Relaxed structures from a DFT study of an O vacancy holding one H in amorphous In-W oxide (In:W = 14:1)

They can include metastable forms and reference structures, such as a clean host or a free molecule. Learned potentials proposed many of the starting structures, and made any amorphous part.

A periodic cell (HIn56O95W4, charge +1), relaxed in r2SCAN:
156
Lattice="12.6069 0 0 0 12.6069 0 0 0 12.6069" pbc="T T T"
In 6.639 3.106 0.201
O 1.175 9.435 0.22
O 4.52 3.797 0.25
O 8.262 1.74 0.383
O 12.075 4.675 0.485
In 1.49 5.311 0.509
O 5.416 1.31 0.563
In 10.892 12.582 0.762
O 9.382 4.33 0.933
O 11.106 2.095 0.968
O 1.767 3.16 1.012
In 10.639 6.12 1.041
O 8.91 8.283 1.032
O 9.023 11.645 1.037
In 7.083 12.557 0.965
O 2.539 0.576 1.084
O 6.722 6.473 1.205
O 5.891 10.813 1.274
O 0.014 11.62 1.298
In 4.846 5.613 1.409
In 3.691 2.192 1.491
O 12.114 7.55 1.539
In 2.76 8.511 1.463
O 2.907 6.399 1.595
In 6.673 8.589 1.696
O 2.805 10.626 1.873
In 12.386 9.663 2.049
In 12.571 3.156 2.196
O 6.385 3.93 2.178
In 9.237 2.203 2.292
In 8.08 5.193 2.472
O 4.713 8.527 2.522
O 0.911 5.042 2.703
In 1.499 12.3 2.749
O 7.647 0.637 2.946
O 9.815 6.286 2.935
O 10.428 0.502 2.994
In 4.552 10.862 2.973
O 1.328 8.541 3.142
In 9.044 11.432 3.084
O 10.508 9.896 3.18
O 7.736 9.498 3.268
O 0.799 1.562 3.411
O 3.771 2.992 3.425
O 4.604 5.634 3.63
In 0.129 6.845 3.608
In 9.394 8.142 3.622
H 11.296 3.042 3.682
O 8.675 3.552 3.794
O 3.277 0.012 3.932
In 2.618 4.972 3.874
O 0.286 10.853 3.898
O 7.23 6.461 4.039
In 5.633 3.834 4.141
In 4.267 7.692 4.453
In 11.505 1.292 4.621
O 5.791 11.524 4.638
O 3.688 9.763 4.699
O 11.275 7.92 4.824
In 2.493 1.857 4.861
O 2.34 6.866 4.895
In 7.31 0.584 4.99
O 12.253 5.285 4.991
In 1.661 9.731 4.986
In 11.253 10.121 5.182
O 8.675 11.411 5.206
In 7.099 9.939 5.285
O 6.53 2.576 5.464
O 2.356 3.859 5.58
O 5.946 8.153 5.562
O 8.551 8.158 5.622
O 9.38 1.407 5.76
O 11.456 12.146 5.837
W 7.21 6.583 5.87
In 3.933 11.767 5.853
O 0.526 1.808 6.006
In 8.822 3.374 5.962
O 8.732 5.495 6.084
O 5.899 5.317 6.154
In 10.853 6.107 6.177
O 1.868 11.454 6.191
In 0.459 3.947 6.467
O 3.68 1.232 6.562
O 0.724 8.837 6.718
O 6.816 0.347 6.995
O 10.811 3.86 6.994
In 1.951 7.165 6.95
In 0.483 0.001 7.115
O 10.405 10.091 7.126
In 9.727 12.352 7.095
O 3.999 7.286 7.161
In 5.605 2.005 7.402
O 7.19 9.97 7.43
O 4.296 10.518 7.459
O 0.576 5.826 7.583
O 7.12 7.254 7.662
In 8.849 8.679 7.725
O 10.491 7.266 7.775
In 4.661 5.493 7.995
In 5.406 8.762 7.999
O 7.41 3.139 8.061
O 4.237 3.445 8.169
O 11.367 0.881 8.283
In 11.925 8.986 8.325
In 2.701 2.048 8.477
O 0.944 3.273 8.488
In 6.66 11.682 8.629
O 1.795 0.146 8.813
In 11.29 2.987 8.883
O 4.921 0.442 8.995
O 8.74 12.172 9.025
O 8.741 5.188 9.209
In 3.474 11.282 9.195
O 12.051 10.83 9.392
O 3.041 5.946 9.476
O 5.924 4.911 9.587
In 0.871 5.367 9.62
O 9.858 8.861 9.598
W 7.594 3.955 9.717
O 2.733 8.982 9.664
O 5.575 10.237 9.651
In 10.331 6.554 9.773
O 12.464 7.522 9.766
O 5.067 7.59 9.825
In 12.317 0.222 10.067
O 11.432 4.785 10.086
In 10.09 10.853 10.216
O 9.313 2.845 10.27
O 3.343 2.235 10.634
O 6.727 2.31 10.605
W 3.386 7.692 10.716
O 12.124 2.286 10.786
In 3.896 4.337 10.838
O 8.371 7.265 10.831
In 8.475 0.941 10.868
In 4.983 0.902 11.065
O 1.768 4.33 11.235
O 10.413 0.05 11.275
O 8.375 10.202 11.31
O 3.818 11.591 11.289
In 6.482 6.627 11.422
O 6.752 12.281 11.376
O 1.034 0.194 11.556
O 7.381 4.632 11.555
O 1.822 7.021 11.596
In 12.478 8.252 11.742
In 5.664 10.33 11.709
In 1.444 2.223 11.76
O 4.471 6.174 11.83
O 10.613 7.113 11.812
In 10.701 3.462 11.938
W 9.07 8.645 11.881
O 10.782 9.602 12.01
O 3.897 8.768 12.116
O 6.739 8.617 12.22
In 2.117 11.4 12.579

A periodic cell (HIn56O95W4, charge +1), relaxed in HSE06:
156
Lattice="12.6069 0 0 0 12.6069 0 0 0 12.6069" pbc="T T T"
In 6.606 3.097 0.224
O 1.16 9.447 0.216
O 4.49 3.817 0.3
O 8.239 1.749 0.429
O 12.09 4.676 0.499
In 1.494 5.3 0.515
O 5.389 1.316 0.576
O 9.403 4.437 0.824
In 10.891 12.572 0.757
O 11.073 2.093 0.988
O 1.742 3.132 0.985
In 10.667 6.152 1.017
O 8.93 8.327 1.001
In 7.057 12.563 0.99
O 2.556 0.548 1.103
O 9.017 11.684 1.061
O 6.71 6.503 1.233
O 5.875 10.823 1.285
O -0.001 11.614 1.308
In 4.839 5.64 1.414
In 3.661 2.192 1.491
In 2.747 8.511 1.454
O 2.891 6.41 1.581
O 12.099 7.565 1.602
In 6.663 8.616 1.681
O 2.796 10.615 1.866
In 12.403 9.659 2.064
In 12.573 3.149 2.19
O 6.427 3.927 2.176
In 9.232 2.114 2.303
In 8.11 5.184 2.404
O 4.705 8.53 2.511
O 0.924 5.025 2.717
In 1.508 12.284 2.741
O 9.787 6.316 2.891
O 10.441 0.473 3.017
O 7.645 0.613 2.968
In 4.531 10.846 2.978
In 9.041 11.42 3.093
O 1.34 8.537 3.161
O 10.515 9.908 3.189
O 7.746 9.472 3.256
O 0.818 1.544 3.392
O 3.782 2.969 3.424
O 4.588 5.611 3.613
In 0.14 6.846 3.607
In 9.417 8.153 3.611
H 11.343 3.02 3.717
O 8.788 3.545 3.712
In 2.619 4.959 3.888
O 0.297 10.848 3.908
O 3.259 12.587 3.948
In 5.642 3.835 4.107
O 7.215 6.257 4.077
In 4.261 7.688 4.42
In 11.57 1.253 4.595
O 5.78 11.487 4.624
O 3.681 9.744 4.708
O 11.277 7.933 4.814
In 2.499 1.839 4.857
O 2.381 6.848 4.914
In 7.312 0.577 5.002
O 12.246 5.324 5.011
In 1.664 9.739 5.001
In 11.26 10.128 5.174
O 8.655 11.4 5.202
In 7.089 9.912 5.263
O 6.562 2.606 5.427
O 2.316 3.826 5.547
O 5.974 8.091 5.473
O 8.547 8.107 5.589
O 9.348 1.394 5.776
In 8.957 3.393 5.826
W 7.191 6.546 5.867
In 3.938 11.755 5.858
O 11.471 12.145 5.852
O 0.535 1.794 5.996
O 8.739 5.467 6.113
In 10.823 6.152 6.144
O 5.888 5.322 6.221
O 1.876 11.436 6.225
In 0.455 3.958 6.465
O 3.672 1.214 6.551
O 0.726 8.826 6.713
O 6.711 0.344 6.95
O 10.848 3.841 6.978
In 1.986 7.191 6.954
In 0.507 0.014 7.125
O 10.4 10.072 7.096
In 9.758 12.362 7.093
O 4.021 7.304 7.22
In 5.581 2.04 7.348
O 7.171 9.952 7.398
O 4.314 10.535 7.482
O 0.671 5.813 7.592
O 7.119 7.266 7.646
In 8.837 8.663 7.69
O 10.488 7.252 7.777
In 4.663 5.496 8.037
O 4.201 3.455 8.071
In 5.41 8.766 8.052
O 7.299 3.104 8.182
O 11.385 0.887 8.295
In 11.905 8.99 8.304
In 2.706 2.074 8.475
O 0.934 3.261 8.485
In 6.648 11.687 8.572
O 1.815 0.172 8.813
In 11.317 2.994 8.881
O 4.935 0.453 9.016
O 8.722 12.179 8.986
In 3.499 11.344 9.187
O 8.691 5.174 9.258
O 12.016 10.848 9.363
O 3.063 5.948 9.52
O 5.855 4.87 9.645
In 0.883 5.386 9.621
O 9.831 8.869 9.56
O 12.467 7.549 9.733
O 2.747 8.951 9.673
O 5.611 10.264 9.653
W 7.561 3.938 9.771
In 10.311 6.549 9.77
O 5.082 7.602 9.868
In 12.296 0.218 10.084
O 11.437 4.798 10.059
In 10.058 10.861 10.17
O 9.277 2.847 10.314
O 3.357 2.268 10.631
O 6.716 2.303 10.699
W 3.391 7.69 10.734
O 12.098 2.292 10.798
In 8.46 0.945 10.911
In 3.91 4.364 10.885
O 8.394 7.264 10.87
In 4.99 0.91 11.073
O 1.767 4.345 11.233
O 10.391 0.037 11.271
O 8.389 10.204 11.308
O 3.816 11.595 11.28
O 6.755 12.289 11.425
O 1.038 0.213 11.55
In 6.489 6.649 11.452
O 7.31 4.64 11.588
O 1.812 7.028 11.592
In 1.437 2.248 11.714
In 12.5 8.297 11.679
In 5.67 10.345 11.704
O 10.659 7.149 11.791
O 4.479 6.195 11.864
W 9.103 8.663 11.867
In 10.691 3.479 11.952
O 10.796 9.618 11.956
O 3.877 8.777 12.123
O 6.731 8.639 12.222
In 2.124 11.413 12.574

A periodic cell (In56O96W4), relaxed in r2SCAN:
156
Lattice="12.6069 0 0 0 12.6069 0 0 0 12.6069" pbc="T T T"
In 2.107 11.411 0
In 6.623 3.089 0.179
O 4.475 3.785 0.157
O 1.177 9.439 0.25
O 8.277 1.748 0.419
O 12.076 4.69 0.477
In 1.516 5.303 0.495
O 5.403 1.304 0.587
In 10.89 12.565 0.788
O 11.135 2.086 0.941
O 1.742 3.165 0.988
O 9.38 4.314 0.972
O 8.893 8.269 1.04
O 8.988 11.628 1.017
In 7.074 12.579 0.997
O 2.57 0.56 1.13
In 10.64 6.117 1.053
O 6.681 6.524 1.177
O 5.887 10.819 1.295
O 0.034 11.614 1.329
In 4.832 5.587 1.375
In 3.672 2.227 1.467
O 12.112 7.553 1.547
In 2.782 8.519 1.479
O 2.919 6.399 1.617
In 6.676 8.623 1.699
O 2.819 10.63 1.905
O 6.283 4.01 2.053
In 12.386 9.671 2.089
In 12.528 3.199 2.209
In 9.293 2.248 2.339
In 8.003 5.28 2.378
O 4.729 8.55 2.559
O 0.955 5.032 2.7
In 1.51 12.305 2.774
O 10.456 0.388 2.938
O 9.8 6.259 2.936
O 7.685 0.663 2.969
In 4.561 10.833 3.019
O 1.333 8.55 3.148
In 9.003 11.423 3.073
O 10.496 9.891 3.177
O 7.742 9.526 3.278
O 0.797 1.603 3.373
O 3.762 3.043 3.378
In 0.174 6.833 3.579
In 9.402 8.129 3.625
O 10.903 3.028 3.702
O 4.693 5.642 3.654
O 8.172 3.609 3.793
In 2.699 4.979 3.858
O 3.234 0.01 4.006
O 7.31 6.603 4.024
O 0.277 10.869 3.964
In 5.797 3.815 4.108
In 11.598 1.173 4.52
In 4.35 7.678 4.503
O 3.654 9.741 4.732
O 5.781 11.526 4.685
O 11.348 7.97 4.814
In 2.587 1.894 4.87
O 2.39 6.866 4.909
In 7.306 0.677 5.018
O 12.278 5.298 4.964
In 1.614 9.653 5.039
In 11.156 10.202 5.192
O 8.721 11.428 5.227
In 7.131 9.972 5.314
O 5.961 2.261 5.369
In 9.589 3.578 5.367
O 2.42 3.89 5.596
O 6.015 8.176 5.625
O 8.627 8.254 5.638
O 9.305 1.532 5.707
W 7.388 6.582 5.866
In 3.87 11.715 5.88
O 11.393 12.201 5.892
O 0.6 1.778 5.975
O 8.961 5.594 5.96
O 6.099 5.286 6.133
In 11.122 6.301 6.259
O 1.825 11.334 6.307
In 0.515 3.924 6.436
O 3.57 1.167 6.67
O 0.801 8.71 6.795
O 10.984 3.892 6.968
In 2.065 7.08 7.004
In 0.479 0.007 7.115
O 6.995 0.37 7.081
O 4.112 7.211 7.123
In 9.626 12.554 7.102
O 10.506 10.082 7.186
In 5.539 1.922 7.419
O 0.545 5.838 7.549
O 7.23 9.986 7.474
O 4.316 10.486 7.474
O 7.243 7.239 7.651
In 8.91 8.739 7.751
In 4.785 5.432 7.942
O 10.521 7.31 7.851
In 5.469 8.746 7.975
O 7.154 3.127 8.21
O 11.359 0.903 8.298
O 4.203 3.452 8.258
In 12.007 8.998 8.372
In 2.653 2.033 8.506
O 0.942 3.294 8.484
In 6.696 11.683 8.684
O 1.746 0.125 8.857
In 11.319 2.998 8.873
O 4.935 0.411 9.006
O 8.777 12.184 9.08
O 8.732 5.151 9.16
In 3.471 11.242 9.206
O 2.986 6.035 9.413
O 12.096 10.797 9.5
In 0.843 5.412 9.618
O 5.903 4.994 9.663
O 9.851 8.86 9.669
O 2.712 9.022 9.688
O 5.582 10.237 9.666
W 7.595 3.935 9.75
In 10.277 6.544 9.802
O 12.47 7.505 9.813
O 5.051 7.636 9.82
In 12.332 0.218 10.08
O 11.408 4.785 10.083
In 10.114 10.857 10.245
O 9.288 2.832 10.28
O 3.309 2.201 10.629
O 6.7 2.303 10.699
In 3.899 4.334 10.745
W 3.368 7.701 10.712
O 12.122 2.297 10.768
O 8.351 7.257 10.832
In 8.475 0.927 10.924
In 4.966 0.897 11.081
O 1.776 4.351 11.194
O 10.429 0.055 11.302
O 8.371 10.213 11.314
O 3.8 11.594 11.299
In 6.441 6.634 11.373
O 6.738 12.276 11.395
O 1.002 0.216 11.618
O 7.387 4.65 11.566
O 1.819 7.039 11.631
In 1.427 2.246 11.749
In 5.645 10.335 11.726
O 4.424 6.186 11.8
O 10.59 7.109 11.829
In 12.461 8.258 11.784
In 10.699 3.447 11.945
W 9.045 8.649 11.882
O 3.895 8.776 12.126
O 10.765 9.601 12.059
O 6.742 8.626 12.211

A periodic cell (In56O96W4), relaxed in HSE06:
156
Lattice="12.6069 0 0 0 12.6069 0 0 0 12.6069" pbc="T T T"
In 6.606 3.091 0.208
O 4.448 3.808 0.218
O 1.171 9.452 0.242
O 8.255 1.762 0.472
O 12.072 4.691 0.49
In 1.503 5.295 0.51
O 5.385 1.321 0.589
In 10.871 12.566 0.797
O 9.39 4.391 0.909
O 11.095 2.088 0.966
O 1.711 3.141 0.968
In 10.643 6.145 1.023
O 8.918 8.306 1.002
O 8.98 11.654 1.039
In 7.056 12.59 1.02
O 2.585 0.534 1.14
O 6.688 6.548 1.206
O 5.875 10.834 1.303
O 0.012 11.615 1.327
In 4.838 5.617 1.393
In 3.64 2.223 1.46
In 2.765 8.517 1.475
O 2.905 6.404 1.606
O 12.101 7.567 1.562
In 6.676 8.643 1.687
O 2.808 10.616 1.899
O 6.305 4.034 2.062
In 12.387 9.674 2.089
In 12.521 3.189 2.206
In 9.292 2.205 2.378
In 8.028 5.273 2.368
O 4.726 8.549 2.545
O 0.947 5.023 2.707
In 1.514 12.292 2.759
O 9.788 6.294 2.9
O 10.447 0.382 2.965
O 7.672 0.625 2.99
In 4.544 10.823 3.017
In 8.996 11.415 3.083
O 1.319 8.546 3.154
O 10.495 9.899 3.184
O 7.745 9.503 3.272
O 0.805 1.584 3.351
O 3.753 3.02 3.368
O 4.675 5.618 3.641
In 0.154 6.838 3.563
In 9.406 8.136 3.63
O 10.942 2.999 3.736
O 8.245 3.581 3.744
In 2.686 4.972 3.856
O 7.297 6.531 4.047
O 0.272 10.87 3.958
O 3.22 12.592 4.007
In 5.762 3.796 4.068
In 11.647 1.15 4.506
In 4.361 7.678 4.469
O 3.641 9.726 4.725
O 5.765 11.483 4.676
O 11.331 7.968 4.8
In 2.583 1.87 4.866
O 2.443 6.858 4.897
In 7.295 0.65 5.025
O 12.315 5.35 4.998
In 1.612 9.67 5.028
In 11.161 10.21 5.181
O 8.701 11.415 5.227
O 6.008 2.288 5.341
In 7.12 9.945 5.308
In 9.594 3.544 5.372
O 2.386 3.859 5.551
O 6.009 8.14 5.605
O 8.615 8.224 5.623
O 9.246 1.528 5.753
W 7.371 6.553 5.871
In 3.867 11.695 5.881
O 11.4 12.208 5.902
O 0.607 1.766 5.962
O 8.947 5.558 5.964
O 6.088 5.291 6.173
In 11.067 6.304 6.222
O 1.817 11.338 6.296
In 0.526 3.933 6.445
O 3.58 1.138 6.643
O 0.796 8.715 6.768
O 6.893 0.35 7.049
O 11.006 3.875 6.958
In 2.071 7.105 6.954
In 0.5 0.02 7.122
O 10.514 10.042 7.149
In 9.662 12.58 7.104
O 4.101 7.21 7.199
In 5.537 1.939 7.375
O 7.214 9.963 7.462
O 4.305 10.48 7.489
O 0.642 5.82 7.575
O 7.252 7.243 7.637
In 8.908 8.723 7.723
O 10.527 7.281 7.847
In 4.758 5.418 7.975
In 5.461 8.743 8.004
O 4.197 3.432 8.112
O 11.385 0.919 8.311
O 7.157 3.092 8.264
In 11.997 8.998 8.346
In 2.688 2.035 8.498
O 0.961 3.261 8.478
In 6.693 11.681 8.646
O 1.774 0.136 8.848
In 11.382 3.014 8.874
O 4.934 0.422 9.024
O 8.769 12.198 9.039
O 8.693 5.141 9.222
In 3.503 11.283 9.207
O 12.065 10.826 9.447
O 3.046 5.997 9.493
In 0.871 5.459 9.635
O 9.841 8.868 9.629
O 5.853 4.928 9.679
O 2.742 8.989 9.701
O 5.599 10.264 9.668
W 7.564 3.92 9.788
In 10.271 6.535 9.793
O 12.492 7.542 9.79
O 5.08 7.643 9.86
In 12.323 0.217 10.095
O 11.434 4.804 10.052
In 10.096 10.866 10.198
O 9.256 2.844 10.349
O 3.336 2.253 10.622
O 6.7 2.299 10.746
W 3.394 7.702 10.734
O 12.1 2.301 10.787
In 3.9 4.375 10.826
O 8.371 7.266 10.853
In 8.471 0.934 10.965
In 4.976 0.91 11.084
O 1.76 4.368 11.209
O 10.414 0.042 11.302
O 8.39 10.22 11.299
O 3.808 11.6 11.299
In 6.466 6.657 11.417
O 6.748 12.292 11.432
O 1.036 0.236 11.591
O 7.321 4.656 11.59
O 1.827 7.041 11.624
In 1.423 2.273 11.705
In 12.481 8.284 11.746
In 5.659 10.353 11.723
O 10.625 7.133 11.8
O 4.463 6.212 11.85
W 9.076 8.669 11.862
In 10.68 3.454 11.967
O 10.781 9.609 12.005
O 3.888 8.781 12.138
O 6.749 8.655 12.216
In 2.116 11.42 12.6

A periodic cell (HIn56O95W4, charge -1), relaxed in r2SCAN:
156
Lattice="12.6069 0 0 0 12.6069 0 0 0 12.6069" pbc="T T T"
In 2.089 11.447 0.022
In 6.618 3.094 0.226
O 4.511 3.802 0.198
O 1.175 9.47 0.24
O 8.261 1.749 0.415
O 12.123 4.759 0.375
In 1.557 5.358 0.455
O 5.4 1.298 0.654
In 10.941 12.585 0.718
O 11.162 2.08 0.786
O 9.404 4.352 0.897
O 1.763 3.209 0.976
In 10.68 6.127 1.049
O 8.913 8.298 1.019
In 7.105 12.562 1.044
O 2.52 0.616 1.139
O 9.068 11.67 1.075
O 6.729 6.502 1.195
O 5.922 10.789 1.259
In 4.864 5.62 1.376
O 0.047 11.657 1.382
In 3.677 2.243 1.494
In 2.799 8.548 1.459
O 2.964 6.446 1.561
O 12.085 7.618 1.571
In 6.701 8.613 1.686
O 2.818 10.669 1.907
In 12.578 3.251 2.118
In 12.436 9.708 2.102
In 9.373 2.292 2.197
O 6.331 3.994 2.156
In 8.065 5.23 2.425
O 4.745 8.552 2.534
O 0.982 5.144 2.643
In 1.529 12.38 2.835
O 9.798 6.309 2.915
O 7.69 0.643 2.999
O 10.52 0.607 2.954
H 11.092 3.568 3.001
In 4.575 10.825 2.973
O 1.374 8.588 3.139
In 9.122 11.56 3.142
O 10.556 9.97 3.222
O 7.8 9.488 3.253
O 0.807 1.693 3.428
O 3.716 3.104 3.382
O 4.628 5.697 3.639
In 0.194 6.886 3.606
In 9.467 8.185 3.603
O 8.547 3.518 3.714
In 2.642 5.035 3.866
O 3.307 0.095 4.027
O 0.364 10.891 3.97
O 7.235 6.417 4.064
In 5.654 3.909 4.158
In 4.347 7.706 4.5
O 5.833 11.46 4.519
In 11.63 1.444 4.631
O 3.749 9.765 4.731
O 11.344 7.958 4.825
In 2.613 1.95 4.92
O 2.355 6.934 4.907
In 7.177 0.649 5.03
O 12.303 5.287 4.957
In 1.743 9.755 5.043
In 7.146 9.933 5.246
In 11.308 10.18 5.212
O 8.69 11.456 5.239
O 5.958 2.373 5.382
In 9.613 3.228 5.55
O 2.482 3.983 5.634
O 6.032 8.147 5.6
O 8.626 8.136 5.608
O 11.47 12.236 5.822
W 7.372 6.502 5.887
In 4.093 11.831 5.932
O 8.875 5.438 6.007
O 0.749 1.843 6.083
O 6.001 5.287 6.203
In 10.991 6.178 6.212
O 1.98 11.462 6.246
O 8.722 1.469 6.284
In 0.566 3.993 6.481
O 3.529 1.289 6.747
O 6.15 0.089 6.81
O 0.767 8.858 6.764
In 2.015 7.19 6.987
In 0.552 0.01 7.084
O 11.007 3.99 7.063
O 4.064 7.265 7.11
O 10.452 10.131 7.146
In 9.741 12.429 7.082
In 5.45 2.004 7.435
O 7.221 9.991 7.412
O 4.228 10.432 7.483
O 0.563 5.902 7.563
O 7.219 7.229 7.66
In 8.878 8.715 7.701
O 10.514 7.302 7.798
In 5.46 8.76 7.938
In 4.718 5.505 7.993
O 11.392 0.892 8.26
O 7.095 3.07 8.263
O 4.146 3.525 8.442
In 11.95 8.996 8.354
O 0.949 3.36 8.527
In 2.608 2.047 8.573
In 6.619 11.71 8.587
O 1.732 0.11 8.897
In 11.335 2.995 8.873
O 8.661 12.219 9.008
O 4.896 0.437 9.095
O 8.721 5.133 9.146
In 3.47 11.247 9.229
O 2.976 6.089 9.42
O 12.034 10.801 9.458
In 0.846 5.436 9.624
O 9.825 8.875 9.603
O 5.937 5.049 9.653
O 2.688 9.046 9.701
O 5.595 10.259 9.651
W 7.576 3.937 9.765
In 10.269 6.55 9.773
O 12.445 7.528 9.798
O 5.041 7.659 9.792
In 12.327 0.201 10.052
O 11.397 4.802 10.093
In 10.041 10.873 10.19
O 9.266 2.832 10.276
O 3.277 2.164 10.711
O 6.657 2.322 10.746
O 12.134 2.292 10.724
In 3.918 4.297 10.74
W 3.367 7.715 10.692
O 8.367 7.248 10.816
In 8.433 0.942 10.912
O 10.386 0.053 11.238
In 4.955 0.881 11.152
O 1.804 4.358 11.178
In 6.443 6.628 11.342
O 8.355 10.213 11.314
O 3.79 11.576 11.336
O 6.746 12.289 11.465
O 7.381 4.641 11.576
O 1.797 7.066 11.609
O 0.905 0.21 11.668
In 5.689 10.334 11.709
In 1.396 2.243 11.768
O 4.428 6.168 11.77
O 10.597 7.132 11.816
In 12.457 8.289 11.769
In 10.716 3.511 11.876
W 9.055 8.646 11.868
O 10.756 9.623 11.999
O 3.912 8.763 12.118
O 6.748 8.594 12.193

A periodic cell (HIn56O95W4, charge -1), relaxed in HSE06:
156
Lattice="12.6069 0 0 0 12.6069 0 0 0 12.6069" pbc="T T T"
In 2.099 11.454 0.027
In 6.598 3.093 0.247
O 4.488 3.82 0.242
O 1.163 9.475 0.238
O 12.122 4.77 0.373
O 8.236 1.753 0.456
In 1.548 5.356 0.467
O 5.379 1.311 0.643
In 10.915 12.586 0.733
O 11.145 2.079 0.773
O 9.421 4.376 0.88
O 1.74 3.183 0.95
In 10.679 6.138 1.031
O 8.925 8.334 0.99
O 9.049 11.687 1.085
In 7.08 12.57 1.065
O 2.532 0.587 1.168
O 6.73 6.523 1.225
O 5.897 10.804 1.267
In 4.867 5.643 1.387
O 0.026 11.653 1.368
In 3.65 2.238 1.483
In 2.778 8.545 1.463
O 2.953 6.451 1.554
O 12.066 7.626 1.587
In 6.694 8.63 1.676
O 2.804 10.652 1.909
In 12.582 3.237 2.102
In 12.429 9.707 2.1
In 9.395 2.309 2.182
O 6.349 4.004 2.156
In 8.075 5.228 2.425
O 4.738 8.553 2.524
O 0.98 5.141 2.647
In 1.509 12.37 2.831
O 10.5 0.614 2.944
O 9.779 6.344 2.881
O 7.649 0.597 3.021
H 11.118 3.589 2.993
In 4.554 10.814 2.98
O 1.352 8.575 3.148
In 9.11 11.575 3.145
O 10.54 9.985 3.219
O 7.783 9.47 3.251
O 0.787 1.672 3.419
O 3.704 3.078 3.372
O 4.617 5.671 3.624
In 0.16 6.888 3.587
In 9.458 8.2 3.603
O 8.595 3.522 3.685
In 2.633 5.037 3.863
O 3.266 0.068 4.038
O 0.349 10.88 3.963
In 5.628 3.881 4.119
O 7.223 6.362 4.083
In 4.358 7.706 4.465
O 5.796 11.428 4.543
In 11.628 1.452 4.63
O 3.72 9.746 4.726
O 11.319 7.967 4.808
In 2.592 1.933 4.912
O 2.417 6.928 4.908
In 7.172 0.628 5.039
O 12.327 5.35 4.994
In 1.723 9.755 5.037
In 7.132 9.915 5.242
In 11.286 10.197 5.195
O 8.676 11.441 5.233
O 5.992 2.386 5.356
In 9.646 3.184 5.527
O 2.442 3.956 5.587
O 6.024 8.119 5.578
O 8.61 8.126 5.596
O 11.467 12.239 5.83
W 7.35 6.488 5.89
In 4.059 11.813 5.932
O 8.859 5.439 6.014
O 0.75 1.843 6.081
O 5.998 5.292 6.236
In 10.928 6.18 6.176
O 8.707 1.461 6.286
O 1.953 11.436 6.261
In 0.572 4.011 6.489
O 3.539 1.257 6.712
O 0.763 8.84 6.747
O 6.154 0.106 6.812
In 2.039 7.212 6.954
In 0.558 0.026 7.083
O 11.03 4.004 7.067
O 10.457 10.106 7.119
In 9.749 12.456 7.079
O 4.068 7.266 7.201
In 5.465 2.021 7.389
O 7.206 9.974 7.402
O 4.237 10.447 7.502
O 0.683 5.882 7.601
O 7.22 7.241 7.649
In 8.877 8.704 7.676
O 10.522 7.28 7.792
In 4.722 5.486 8.019
In 5.457 8.762 7.976
O 11.411 0.9 8.271
O 7.097 3.054 8.312
O 4.164 3.497 8.3
In 11.939 8.993 8.331
In 2.646 2.053 8.544
O 0.977 3.341 8.526
In 6.627 11.708 8.559
O 1.754 0.129 8.88
In 11.409 3.005 8.859
O 8.667 12.21 8.989
O 4.91 0.437 9.1
O 8.69 5.126 9.211
In 3.499 11.289 9.23
O 12.014 10.817 9.421
O 3.052 6.032 9.509
In 0.879 5.463 9.644
O 9.819 8.878 9.567
O 5.889 4.992 9.694
O 2.718 9 9.706
O 5.614 10.283 9.655
W 7.561 3.917 9.806
In 10.273 6.545 9.767
O 12.452 7.55 9.781
O 5.072 7.67 9.843
In 12.33 0.193 10.061
O 11.418 4.808 10.079
In 10.033 10.874 10.157
O 9.235 2.838 10.34
O 3.315 2.219 10.687
O 12.129 2.289 10.722
W 3.396 7.711 10.719
O 6.663 2.313 10.784
In 3.925 4.342 10.801
O 8.381 7.256 10.834
In 8.44 0.94 10.957
In 4.97 0.893 11.142
O 10.385 0.035 11.241
O 1.797 4.367 11.195
O 8.374 10.212 11.302
O 3.797 11.584 11.333
In 6.468 6.638 11.378
O 6.755 12.299 11.492
O 0.97 0.229 11.627
O 7.338 4.642 11.606
O 1.8 7.059 11.603
In 1.408 2.268 11.713
In 12.472 8.298 11.742
In 5.701 10.351 11.708
O 4.467 6.196 11.827
O 10.617 7.142 11.801
In 10.724 3.523 11.87
W 9.08 8.66 11.854
O 10.77 9.617 11.956
O 3.894 8.769 12.134
O 6.748 8.618 12.199
